Relaxed surfaces of BaMg3GeN4 (Cm)

Miller indices refer to the conventional cell with roughly a = 12.0 Å, b = 3.5 Å, c = 8.5 Å, beta = 134.6°. A slab's termination, or an adsorbate's site, needn't be the most stable one. Unless it was free, the lattice is the bulk crystal's, which may come from another functional.

A (100) slab (6 Ba, 6 Ge, 18 Mg and 24 N atoms), relaxed in r2SCAN with the first 20 atoms held:
54
Lattice="6.8505 0 0 0 8.4484 0 0 0 28.5436" pbc="T T F"
Ba 1.713 4.27 12.148
Ba 5.138 4.27 12.148
N 0 6.656 12.947
N 3.425 6.656 12.947
Mg 0 1.565 13.161
Mg 3.425 1.565 13.161
Ge 1.713 7.354 13.749
Ge 5.138 7.354 13.749
N 1.713 0.718 13.964
N 5.138 0.718 13.964
N 0 3.415 14.196
N 3.425 3.415 14.196
Mg 0 5.354 14.817
Mg 3.425 5.354 14.817
Mg 1.713 2.767 15.107
Mg 5.138 2.767 15.107
N 1.713 6.383 15.372
N 5.138 6.383 15.372
Ba 0 0.085 16.396
Ba 3.425 0.085 16.396
Ba 0.001 0.415 7.972
N 1.656 2.485 8.785
N 5.194 2.486 8.784
Mg 1.723 5.737 9.146
Mg 5.127 5.737 9.146
Ge 3.425 3.071 9.458
Ge 0 3.151 9.555
N 3.425 4.905 9.764
N 0 4.97 9.836
N 1.657 7.635 9.883
N 5.193 7.635 9.883
Mg 1.75 1.144 10.485
Mg 5.1 1.144 10.483
Mg 3.425 7.131 10.78
Mg 0 7.035 10.87
N 0 2.111 11.166
N 3.425 2.134 11.154
N 1.713 2.395 17.169
N 5.138 2.444 17.195
Mg 1.713 5.698 17.333
Mg 5.138 5.656 17.352
Ge 3.455 3.09 18.019
Ge 6.82 3.089 18.019
N 0.028 4.916 18.182
N 3.397 4.916 18.181
N 1.713 7.52 18.568
N 5.138 7.627 18.576
Mg 1.713 1.033 19.085
Mg 3.456 6.757 19.159
Mg 6.821 6.757 19.159
Mg 5.138 1.173 19.289
N 0.075 2.142 19.611
N 3.35 2.142 19.611
Ba 1.712 3.819 20.571

A (010) slab (6 Ba, 6 Ge, 18 Mg and 24 N atoms), relaxed in r2SCAN:
54
Lattice="8.4484 0 0 0.0776 8.4957 0 0 0 24.3631" pbc="T T F"
Mg 6.75 3.338 7.848
Ba 8.349 0.033 7.934
Mg 3.219 1.825 7.879
N 5.161 2.153 7.943
N 6.488 5.374 7.919
Mg 1.875 5.441 8.021
N 3.58 6.65 7.974
N 1.945 3.463 8.144
Ge 5.326 6.7 8.179
N 2.107 0.993 9.527
N 7.774 2.378 9.491
N 0.931 6.505 9.504
Mg 5.748 1.24 9.622
Ge 1.161 2.657 9.589
Ba 4.265 4.124 9.551
Mg 7.487 5.813 9.637
Mg 2.773 7.535 9.622
N 6.113 7.657 9.697
Mg 3.158 1.535 11.294
Mg 6.958 3.187 11.286
N 1.815 3.409 11.346
N 6.427 5.23 11.344
Mg 1.601 5.526 11.283
N 3.602 6.639 11.344
N 5.102 2.153 11.361
Ge 5.426 6.851 11.369
Ba 8.52 8.477 11.392
N 2.164 0.982 13.019
N 7.787 2.391 13.019
Ge 1.163 2.603 12.994
Ba 4.256 4.229 12.971
N 0.916 6.401 13.003
N 6.078 7.656 13.017
Mg 5.786 1.278 13.08
Mg 7.421 5.783 13.069
Mg 2.773 7.435 13.077
Mg 3.224 1.566 14.726
Mg 6.958 3.287 14.741
N 1.85 3.41 14.666
Mg 1.562 5.488 14.742
N 6.37 5.241 14.836
Ge 5.424 6.905 14.774
Ba 0.08 8.372 14.812
N 5.116 2.257 14.86
N 3.589 6.626 14.872
Ge 1.063 2.452 16.184
N 6.208 7.71 16.219
Mg 6.06 1.193 16.343
N 2.225 1.127 16.445
N 7.765 2.403 16.389
Ba 4.163 4.281 16.429
N 0.975 6.401 16.42
Mg 7.482 6.073 16.484
Mg 2.565 7.586 16.515

A (100) slab (3 Ba, 3 Ge, 9 Mg and 12 N atoms), relaxed in r2SCAN with the first 9 atoms held:
27
Lattice="3.4253 0 0 0 8.4484 0 0 0 27.5195" pbc="T T F"
Ba 1.713 4.27 12.148
N 0 6.656 12.947
Mg 0 1.565 13.161
Ge 1.713 7.354 13.749
N 1.713 0.718 13.964
N 0 3.415 14.196
Mg 0 5.354 14.817
Mg 1.713 2.767 15.107
N 1.713 6.383 15.372
Ba 0 0.334 7.951
N 1.713 2.347 8.742
Mg 1.713 5.652 8.952
Ge 0 3.062 9.508
N 0 4.888 9.73
N 1.713 7.61 9.758
Mg 1.713 1.079 10.631
Mg 0 6.945 10.816
N 0 2.076 11.119
Ba 0 0.096 16.589
N 1.713 2.397 17.127
Mg 1.713 5.647 17.33
Ge 0 3.061 18.021
N 0 4.865 17.999
N 1.713 7.447 18.629
Mg 0 6.54 19.219
Mg 1.713 0.939 19.369
N 0 1.926 19.43

A (001) slab (6 Ba, 6 Ge, 18 Mg and 24 N atoms), relaxed in r2SCAN with the first 28 atoms held:
54
Lattice="6.2044 0 0 1.891 6.5844 0 0 0 33.8541" pbc="T T F"
Mg 3.486 0.781 12.912
Mg 4.431 4.073 12.912
N 2.897 2.732 13.09
N 3.843 6.024 13.09
Ba 6.65 1.654 13.918
Ba 7.595 4.946 13.918
Mg 3.437 2.577 15.133
Mg 4.383 5.869 15.133
N 4.085 0.609 15.174
N 5.031 3.901 15.174
N 1.667 3.085 16.168
N 2.613 6.377 16.168
Ge 5.161 0.3 16.616
Ge 6.106 3.592 16.616
Mg 1.509 1.348 17.291
Mg 2.455 4.641 17.291
N 5.555 1.968 17.675
N 6.501 5.261 17.675
Mg 3.926 2.436 18.93
Mg 4.871 5.728 18.93
N 2.392 1.095 19.108
N 3.338 4.387 19.108
Ba 6.145 0.017 19.936
Ba 7.09 3.309 19.936
Mg 2.932 0.94 21.152
N 4.526 2.264 21.192
Mg 3.877 4.232 21.152
N 5.471 5.556 21.192
Ba 5.892 0.119 8.037
N 4.55 2.193 9.209
N 5.525 5.604 9.16
Mg 4.095 4.159 9.309
Mg 3.049 0.91 9.51
N 1.223 1.385 10.141
N 2.232 4.754 10.068
Ge 6.648 5.182 10.544
Ge 5.707 1.956 10.595
Mg 2.016 3.007 11.233
Mg 2.922 6.267 11.307
N 5.105 0.299 11.621
N 6.064 3.618 11.598
N 1.151 1.434 22.142
N 2.117 4.758 22.155
Ge 5.599 1.939 22.648
Ge 6.557 5.261 22.622
Mg 1.877 2.996 23.306
Mg 2.837 6.343 23.345
N 6.063 3.631 23.613
N 5.014 0.314 23.679
Mg 4.452 4.039 24.708
Mg 3.308 0.842 24.839
N 2.919 2.817 25.039
N 3.854 5.916 25.068
Ba 1.75 4.835 26.001

A (40-1) slab (4 Ba, 4 Ge, 12 Mg and 16 N atoms), relaxed in r2SCAN with the first 18 atoms held:
36
Lattice="3.4253 0 0 -1.7126 13.4024 0 0 0 25.2973" pbc="T T F"
Mg 1.713 5.78 10.578
Mg 1.713 9.898 10.947
N 1.713 7.862 10.972
N 0 11.05 11.147
Ba 0 0.012 11.437
N 1.713 2.528 11.439
N 0 5.231 11.607
Ge 0 3.444 11.978
Mg 0 7.536 12.042
Mg 0 11.17 13.255
Mg 1.713 1.886 13.625
N 0 13.252 13.65
N 0 3.037 13.825
Ba 1.713 5.401 14.114
N 0 7.917 14.116
N 1.713 10.62 14.285
Ge 1.713 8.833 14.655
Mg 1.713 12.926 14.72
Mg 0 0.542 8.13
Mg 0 4.563 8.107
N 0 2.547 8.386
N 1.713 5.691 8.503
Ba 0 7.955 8.647
N 1.713 10.465 8.836
N 0 13.209 8.955
Ge 0 11.387 9.238
Mg 1.713 2.452 9.345
Mg 0 3.125 15.863
Mg 0 7.31 16.431
N 0 5.22 16.546
N 1.713 8.538 16.526
Ba 0 10.649 16.71
N 1.713 2.538 16.806
Ge 1.713 0.771 16.919
N 1.713 13.259 16.86
Mg 1.713 4.604 17.374
